Relaxed point defects in BiTa2O6F (Imma)

Each is one defect in a periodic cell, named by the atoms that it adds and removes. Nearby atoms may have rearranged, and its site needn't be the most stable one. Unless it was free, the lattice is the bulk crystal's, which may come from another functional.

One interstitial Ru atom (Bi8F8O48RuTa16, charge +1, atomic moments summing to 1 μB), loosely relaxed in r2SCAN:
81
Lattice="-7.3048 7.5104 0 -7.3048 -7.5104 0 -7.3048 0 10.4229" pbc="T T T"
Ta -3.716 -3.736 0.033
Ta -10.784 -3.645 0.07
Bi -7.661 3.932 0.14
O -10.938 -1.796 0.653
O -3.662 -1.659 0.759
O -5.387 0.702 0.985
O -1.991 0.672 0.981
O -9.088 -4.067 1.14
F -7.49 -1.654 1.114
O -9.347 0.621 1.12
O -12.336 0.58 1.225
F -7.698 5.931 1.169
O -5.126 -4.142 1.31
O -9.458 3.384 1.311
O -11.275 -4.628 1.831
O -7.376 -5.603 2.085
O -7.183 2.119 2.058
Ru -2.802 -0.655 2.295
Ta -12.874 1.886 2.518
Ta -9.402 -5.465 2.564
Ta -5.347 1.701 2.681
Ta -9.081 1.872 2.66
O -10.947 1.878 3.356
O -16.137 0.317 3.63
O -8.648 0.412 3.821
F -10.938 5.593 3.761
O -8.819 -4.232 3.92
O -5.714 0.292 3.935
O -13.116 0.392 3.865
O -10.948 -5.7 3.954
O -13.074 -4.313 4
F -11.363 -2.02 3.952
O -13.086 3.227 4.037
O -8.802 3.222 4.038
O -14.673 -1.998 4.549
O -7.347 -2.008 4.622
Ta -14.735 -0.17 4.95
Bi -11.311 -0.085 5.029
Bi -11.248 3.651 5.122
Ta -7.339 -0.191 5.154
Bi -11.25 -3.864 5.254
Ta -14.707 3.601 5.255
Ta -7.343 3.579 5.265
Bi -3.909 -0.01 5.372
O -14.746 1.736 5.602
O -7.249 1.75 5.72
O -13.14 -0.537 6.268
F -11.308 1.811 6.284
O -5.813 -0.62 6.432
O -16.049 -0.533 6.379
O -13.115 -3.293 6.471
O -8.624 -0.53 6.528
O -13.128 4.123 6.498
F -11.417 -5.732 6.599
O -8.631 -3.336 6.643
O -15.854 -3.321 6.652
O -10.921 -1.833 7.011
O -10.931 5.518 7.121
Ta -16.417 -1.847 7.727
Ta -12.787 -1.807 7.744
Ta -9.165 -1.872 7.778
Ta -12.783 5.489 7.883
O -14.555 -1.749 8.559
O -14.584 5.665 8.629
O -19.562 -0.488 9.042
O -12.262 -0.377 8.957
F -14.942 -5.407 9.137
O -12.248 -3.103 9.127
O -16.772 -0.418 9.11
O -9.471 -0.405 9.13
F -14.99 2.169 9.227
O -16.676 -3.147 9.271
O -12.317 4.284 9.319
O -16.739 4.381 9.335
O -10.937 2.041 9.784
O -18.272 1.997 9.879
Bi -7.541 0.115 10.113
Bi -14.828 0.169 10.259
Ta -11.064 0.216 10.322
Bi -14.655 -3.562 10.392
Ta -18.282 0.024 10.361

One interstitial Ru atom (Bi8F8O48RuTa16, charge +3, atomic moments summing to 1 μB), loosely relaxed in r2SCAN:
81
Lattice="-7.3048 7.5104 0 -7.3048 -7.5104 0 -7.3048 0 10.4229" pbc="T T T"
Ta -10.99 -3.666 0.04
Ta -10.982 -0.04 0.02
Bi -0.298 -0.005 0.034
Bi -7.598 3.812 0.067
O -10.971 -1.851 0.659
O -3.704 -1.856 0.666
F -6.821 -1.841 1.012
O -9.351 0.488 1.138
O -2.093 0.576 1.148
O -9.361 -4.203 1.169
O -9.4 3.223 1.175
F -7.829 5.668 1.243
O -12.191 0.594 1.37
O -4.893 3.208 1.396
O -4.888 0.28 1.482
O -12.196 3.512 1.5
O -7.193 -5.564 1.764
O -7.192 1.84 1.763
Ru -5.053 -1.857 1.97
Ta -9.103 -5.589 2.638
Ta -12.773 1.923 2.613
Ta -9.103 1.86 2.635
Ta -5.467 1.858 2.617
O -10.858 -5.684 3.41
O -10.859 1.925 3.411
F -11.159 5.634 3.602
O -15.803 0.482 3.738
O -8.601 0.431 3.812
O -8.496 3.238 3.79
O -8.594 -4.22 3.866
O -13.014 -4.317 4.027
F -11.412 -1.883 4.037
O -5.723 0.428 4.006
O -13.019 0.532 3.985
O -13.022 3.3 4.042
O -7.243 -1.918 4.638
O -14.579 -1.926 4.662
Ta -14.626 -0.103 5.139
Bi -11.238 -3.74 5.226
Ta -7.335 -0.093 5.173
Bi -11.232 0 5.191
Bi -3.935 0.008 5.256
Ta -14.632 3.649 5.29
Ta -7.324 3.653 5.267
Bi -11.241 3.759 5.269
O -14.604 1.834 5.766
O -7.304 1.827 5.768
F -11.307 -5.69 6.404
O -13.042 -3.295 6.431
O -13.03 -0.493 6.388
O -5.745 -0.488 6.433
F -11.306 1.931 6.394
O -15.991 -0.476 6.474
O -13.048 4.22 6.469
O -8.682 4.196 6.531
O -8.609 -3.296 6.618
O -8.639 -0.488 6.553
O -10.905 -1.897 7.041
O -10.935 5.632 7.027
Ta -16.448 -1.865 7.71
Ta -12.782 -1.863 7.838
Ta -9.128 -1.867 7.764
Ta -12.817 5.645 7.863
O -14.579 -1.862 8.506
O -14.58 5.659 8.64
F -15.089 -5.677 9.144
O -12.298 -3.25 9.103
O -19.578 -0.491 9.104
O -12.278 -0.471 9.075
F -15.086 1.997 9.146
O -12.296 4.284 9.135
O -16.753 -3.23 9.197
O -16.749 -0.482 9.167
O -9.435 -0.5 9.246
O -16.736 4.3 9.277
O -18.317 1.869 9.807
O -11.027 1.936 9.815
Bi -14.93 0.141 10.245
Bi -14.935 -3.841 10.272
Ta -10.959 0.171 10.322
Ta -18.267 3.632 10.331
